Relaxed surfaces of Mg3SiTe (P63mc)

Miller indices refer to the conventional cell with roughly a = 4.5 Å, c = 29.0 Å. A slab's termination, or an adsorbate's site, needn't be the most stable one. Unless it was free, the lattice is the bulk crystal's, which may come from another functional.

A (0001) slab (12 Mg, 4 Si and 4 Te atoms), relaxed in r2SCAN+rVV10 with the first 12 atoms held:
20
Lattice="4.5289 0 0 -2.2645 3.9222 0 0 0 39.8533" pbc="T T F"
Mg 0 0 11.784
Mg 2.264 1.307 13.589
Si 0 0 14.52
Mg 0 2.615 15.364
Mg 0 0 17.302
Te 0 2.615 18.217
Te 2.264 1.307 21.636
Mg 0 2.615 22.546
Mg 2.264 1.307 24.485
Si 0 2.615 25.333
Mg 0 0 26.26
Mg 0 2.615 28.066
Te 0 2.615 7.163
Mg 2.264 1.307 8.077
Mg 0 2.615 10.01
Si 2.264 1.307 10.858
Si 0 0 28.992
Mg 2.264 1.307 29.84
Mg 0 0 31.773
Te 2.264 1.307 32.687

A (10-10) slab (36 Mg, 12 Si and 12 Te atoms), relaxed in r2SCAN+rVV10:
60
Lattice="4.5289 0 0 0 28.9524 0 0 0 27.3938" pbc="T T F"
Te 2.264 1.606 6.781
Mg 2.264 4.211 7.476
Mg 0 1.093 8.231
Si 0 5.508 8.218
Mg 0 8.088 8.387
Te 0 27.117 8.484
Mg 0 24.44 8.932
Mg 2.264 6.349 9.525
Si 2.264 9.116 9.523
Mg 2.264 11.68 9.732
Mg 2.264 26.506 10.005
Si 2.264 23.654 10.069
Mg 2.264 21.026 10.193
Mg 0 4.552 10.701
Te 0 12.907 10.675
Mg 0 9.893 10.832
Te 0 1.722 11.015
Si 0 20.053 11.288
Mg 0 17.473 11.399
Mg 0 22.747 11.426
Mg 2.264 8.18 12.136
Si 2.264 5.432 12.163
Mg 2.264 2.674 12.266
Te 2.264 16.299 12.365
Mg 2.264 19.234 12.648
Mg 2.264 24.493 12.671
Te 2.264 27.342 12.693
Mg 0 6.368 13.377
Si 0 9.169 13.413
Mg 0 11.945 13.382
Mg 0 20.844 14.017
Si 0 23.645 13.981
Mg 0 26.421 14.012
Mg 2.264 4.758 14.746
Mg 2.264 10.017 14.723
Te 2.264 12.866 14.701
Te 2.264 1.823 15.029
Mg 2.264 17.15 15.128
Si 2.264 19.909 15.231
Mg 2.264 22.657 15.258
Mg 0 2.997 15.995
Mg 0 8.271 15.967
Si 0 5.577 16.106
Te 0 16.198 16.379
Mg 0 24.369 16.562
Mg 0 19.028 16.693
Te 0 27.383 16.719
Mg 2.264 6.55 17.201
Si 2.264 9.178 17.325
Mg 2.264 12.029 17.389
Mg 2.264 26.156 17.662
Mg 2.264 20.825 17.869
Si 2.264 23.592 17.871
Mg 0 9.964 18.462
Te 0 12.641 18.91
Mg 0 22.564 19.006
Mg 0 15.569 19.163
Si 0 19.984 19.176
Mg 2.264 18.687 19.918
Te 2.264 16.082 20.613

A (10-13) slab (36 Mg, 12 Si and 12 Te atoms), relaxed in r2SCAN+rVV10 with the first 33 atoms held:
60
Lattice="4.5289 0 0 2.2645 31.252 0 0 0 29.3836" pbc="T T F"
Mg 2.264 25.869 11.584
Mg 4.529 2.255 11.866
Mg 4.529 31.218 12.347
Si 2.264 6.926 12.353
Mg 2.264 15.346 12.953
Mg 4.529 19.28 13.14
Mg 2.264 23.089 13.277
Si 2.264 2.549 13.397
Mg 2.264 9.504 13.401
Te 4.529 14.012 13.821
Mg 4.529 7.217 13.883
Si 2.264 17.928 14.002
Si 4.529 21.814 14.17
Mg 2.264 5.08 14.425
Te 2.264 25.732 14.351
Te 4.529 29.391 14.427
Mg 4.529 16.651 14.894
Mg 4.529 2.915 14.957
Te 4.529 9.86 14.957
Mg 2.264 20.46 15.031
Mg 4.529 24.392 15.218
Mg 2.264 0.778 15.5
Si 4.529 5.45 15.987
Mg 2.264 29.742 15.981
Mg 4.529 13.87 16.586
Mg 2.264 17.803 16.774
Mg 4.529 21.612 16.91
Si 4.529 1.072 17.03
Mg 4.529 8.027 17.034
Mg 2.264 5.74 17.516
Te 2.264 12.535 17.455
Si 4.529 16.452 17.636
Si 2.264 20.337 17.804
Te 2.264 1.382 6.998
Mg 2.264 3.655 8.422
Mg 4.529 1.367 8.579
Mg 4.529 16.929 9.604
Mg 2.264 20.73 9.726
Si 4.529 4.042 9.809
Mg 4.529 24.464 9.805
Te 2.264 15.471 10.075
Si 4.529 19.394 10.369
Te 4.529 27.035 10.498
Si 2.264 23.196 10.556
Te 2.264 30.847 10.811
Mg 4.529 6.397 10.959
Mg 2.264 4.355 11.338
Mg 2.264 18.162 11.331
Mg 4.529 21.934 11.435
Mg 4.529 3.643 18.044
Te 4.529 24.269 18.129
Mg 2.264 15.113 18.303
Mg 2.264 1.597 18.424
Mg 4.529 18.961 18.459
Te 2.264 8.388 18.581
Mg 2.264 22.796 18.625
Si 2.264 3.948 19.574
Mg 2.264 6.611 20.808
Mg 4.529 4.328 20.963
Te 4.529 6.596 22.391

A (10-11) slab (36 Mg, 12 Si and 12 Te atoms), relaxed in r2SCAN+rVV10 with the first 24 atoms held:
60
Lattice="4.5289 0 0 2.2645 29.2168 0 0 0 27.4643" pbc="T T F"
Mg 4.529 3.816 11.429
Mg 4.529 23.82 11.5
Te 4.529 26.647 11.883
Mg 4.529 9.124 12.148
Mg 2.264 20.096 12.315
Mg 2.264 1.719 12.464
Te 4.529 11.95 12.531
Si 2.264 22.807 12.682
Si 2.264 4.481 12.838
Mg 4.529 16.24 13.112
Mg 2.264 25.564 13.056
Mg 2.264 7.189 13.205
Si 4.529 19.002 13.486
Mg 4.529 21.71 13.853
Mg 4.529 5.224 14.258
Te 2.264 15.163 14.286
Si 4.529 7.935 14.626
Mg 2.264 17.986 14.668
Te 2.264 0.467 14.933
Mg 4.529 10.693 14.999
Mg 2.264 3.29 15.316
Mg 2.264 23.293 15.387
Te 2.264 26.12 15.77
Mg 2.264 8.597 16.035
Te 2.264 1.767 6.896
Te 2.264 27.046 7.683
Mg 2.264 4.308 7.754
Mg 2.264 24.365 7.817
Mg 4.529 2.08 8.432
Mg 4.529 20.716 8.626
Si 4.529 23.318 8.822
Si 4.529 5.043 8.999
Mg 4.529 26.305 9.066
Mg 4.529 7.611 9.501
Mg 2.264 16.996 9.454
Si 2.264 19.566 9.586
Mg 2.264 22.29 10
Te 4.529 15.684 10.265
Mg 2.264 5.726 10.402
Si 2.264 8.482 10.717
Mg 4.529 18.611 10.828
Te 4.529 0.985 11.055
Mg 2.264 11 11.304
Mg 4.529 1.422 16.152
Mg 4.529 19.546 16.17
Te 2.264 11.432 16.416
Si 4.529 22.287 16.594
Mg 4.529 24.861 16.683
Si 4.529 3.931 16.75
Mg 4.529 6.688 17.057
Mg 2.264 15.496 17.109
Si 2.264 18.519 17.336
Mg 2.264 21.126 17.539
Mg 2.264 4.8 17.963
Mg 4.529 17.473 18.349
Si 2.264 7.365 18.464
Te 4.529 14.797 18.51
Mg 2.264 10.302 19.029
Mg 4.529 8.086 19.717
Te 4.529 10.627 20.568
